Relaxed surfaces of BeH2 (I-42d)

Miller indices refer to the conventional cell with roughly a = 4.0 Å, c = 6.3 Å. A slab's termination, or an adsorbate's site, needn't be the most stable one. Unless it was free, the lattice is the bulk crystal's, which may come from another functional.

A (101) slab (20 Be and 40 H atoms), relaxed in r2SCAN with the first 34 atoms held:
60
Lattice="4.1446 0 0 -0.2774 7.0112 0 0 0 30.117" pbc="T T F"
H 1.639 2.525 11.156
H 3.573 6.03 11.156
Be 0.277 2.133 11.302
Be 2.211 5.639 11.302
H 3.712 3.295 11.719
H 1.501 6.801 11.719
Be 2.35 3.276 12.137
Be 0.139 6.782 12.137
H 0.021 1.132 12.282
H 1.954 4.637 12.282
H 2.093 2.647 13.389
H -0.118 6.153 13.389
H 1.917 0.086 14.496
H 3.85 3.591 14.496
Be 2.488 3.2 14.641
Be 0.277 6.705 14.641
H 3.989 0.856 15.059
H 1.778 4.362 15.059
Be 2.627 0.837 15.476
Be 0.416 4.343 15.476
H 2.232 2.198 15.621
H 0.021 5.704 15.621
H 2.371 0.208 16.728
H 0.16 3.714 16.728
H -0.017 1.152 17.835
H 1.917 4.658 17.835
Be 2.766 0.761 17.98
Be 0.555 4.266 17.98
H 2.055 1.923 18.398
H -0.156 5.428 18.398
Be 0.693 1.904 18.815
Be 2.627 5.409 18.815
H 0.298 3.265 18.961
H 2.232 6.77 18.961
H 2.954 0.201 6.967
H 2.104 5.098 7.813
H 1.077 1.485 7.851
Be 2.441 1.131 7.99
H 3.161 2.346 8.043
Be 2.881 6.26 8.076
H 0.069 5.96 8.497
Be 0.262 2.283 8.724
H 0.61 3.654 8.743
Be 1.086 4.989 8.811
H 2.618 0.175 9.063
H 0.033 1.663 9.989
H 1.709 5.072 10.093
H 0.423 1.28 20.088
H 2.414 4.98 20.156
Be 0.799 0.498 21.236
Be 2.595 5.931 21.235
H 2.19 0.181 21.263
H 1.691 3.065 21.339
H -0.154 6.251 21.282
H 3.819 3.48 22.325
H 0.511 1.234 22.45
Be 0.796 2.629 22.393
Be 2.446 3.75 22.376
H 2.271 5.18 22.425
H 1.67 3.134 23.466

A (101) slab (10 Be and 20 H atoms), relaxed in r2SCAN with the first 14 atoms held:
30
Lattice="4.0035 0 0 -2.0017 3.6291 0 0 0 29.01" pbc="T T F"
Be 0 2.683 11.03
H 3.003 1.68 11.175
H 0.675 2.763 12.282
H 1.001 0.216 13.389
Be 0 2.842 13.534
H -0.675 1.658 13.952
Be 0 0.475 14.369
H 1.001 3.101 14.514
H 0.675 0.554 15.621
H 3.003 1.637 16.728
Be 0 0.634 16.873
H 1.327 3.079 17.291
Be 2.002 1.896 17.708
H 1.001 0.893 17.854
H 3.123 1.526 6.747
H 1.218 0.766 7.168
Be -0.082 0.74 7.638
Be 2.057 1.758 7.722
H 1.457 3.03 7.675
H 2.905 1.298 8.869
H 0.997 2.394 10.033
Be 1.995 1.412 10.202
H 1.331 0.197 10.491
H 2.603 1.995 19.046
H 0.605 2.543 19.394
Be 1.623 1.89 20.305
H 1.198 0.529 20.382
Be -0.24 2.871 20.513
H 2.775 2.084 21.197
H 0.789 2.528 21.468

A (101) slab (10 Be and 20 H atoms), relaxed in r2SCAN with the first 14 atoms held:
30
Lattice="4.0035 0 0 -2.0017 3.6291 0 0 0 29.01" pbc="T T F"
Be 0 2.683 11.03
H 3.003 1.68 11.175
H 0.675 2.763 12.282
H 1.001 0.216 13.389
Be 0 2.842 13.534
H -0.675 1.658 13.952
Be 0 0.475 14.369
H 1.001 3.101 14.514
H 0.675 0.554 15.621
H 3.003 1.637 16.728
Be 0 0.634 16.873
H 1.327 3.079 17.291
Be 2.002 1.896 17.708
H 1.001 0.893 17.854
H 2.935 1.248 6.711
H 1.25 2.744 7.272
Be 3.662 0.423 7.619
H 1.039 0.465 7.721
Be 1.901 1.586 7.723
H 2.821 1.147 8.843
H 0.978 2.368 9.993
Be 1.999 1.421 10.228
H 1.339 0.198 10.493
H 2.609 1.988 19.028
H 0.635 2.62 19.427
Be 1.673 1.951 20.314
H 1.217 0.599 20.433
Be -0.173 2.961 20.567
H -1.154 2.108 21.181
H 0.873 2.641 21.501

A (112) slab (20 Be and 40 H atoms), relaxed in r2SCAN with the first 24 atoms held:
60
Lattice="5.6618 0 0 0 8.2892 0 0 0 23.7582" pbc="T T F"
H 5.431 0.256 10.845
H 1.646 2.329 10.845
H 5.431 4.401 10.845
H 1.646 6.473 10.845
H 3.062 0.572 11.182
H 4.016 2.644 11.182
H 3.062 4.716 11.182
H 4.016 6.789 11.182
Be 2.831 1.934 11.531
Be 4.246 4.006 11.531
Be 2.831 6.078 11.531
Be 4.246 8.15 11.531
H 4.477 0.118 12.913
H 2.6 2.19 12.913
H 4.477 4.262 12.913
H 2.6 6.335 12.913
H 1.185 0.433 13.25
H 0.231 2.505 13.25
H 1.185 4.578 13.25
H 0.231 6.65 13.25
Be 1.415 1.795 13.598
Be 0 3.867 13.598
Be 1.415 5.94 13.598
Be 0 8.012 13.598
H 2.478 2.476 6.321
H 4.611 4.279 6.261
Be 3.571 3.358 6.773
H 2.87 0.206 7.068
H 4.164 6.546 7.072
Be 2.975 1.598 7.429
Be 4.162 5.134 7.403
H 4.253 2.274 7.472
H 2.942 4.397 7.572
Be 3.506 7.515 7.933
H 4.804 4.862 8.632
H 2.517 2.098 8.686
H 2.556 6.803 8.708
H 4.294 0.034 8.809
H 0.83 0.771 8.977
H 0.311 2.922 9.023
H 1.39 4.897 9.207
H 0.261 6.871 9.171
Be 1.327 2.022 9.445
Be 0.137 4.264 9.448
Be 1.49 6.281 9.481
Be 5.536 8.178 9.489
H 3.22 3.497 14.425
H 3.727 7.038 14.365
H 3.685 1.154 14.811
H 1.603 2.005 15.041
H 5.412 4.004 15.037
H 1.684 6.141 15.036
H 5.491 8.185 15.05
Be 2.986 2.308 15.223
Be 4.071 8.141 15.219
Be 3.045 6.406 15.433
Be 4.035 4.009 15.46
H 3.701 5.277 16.007
H 3.626 2.929 16.412
H 3.363 7.533 16.374
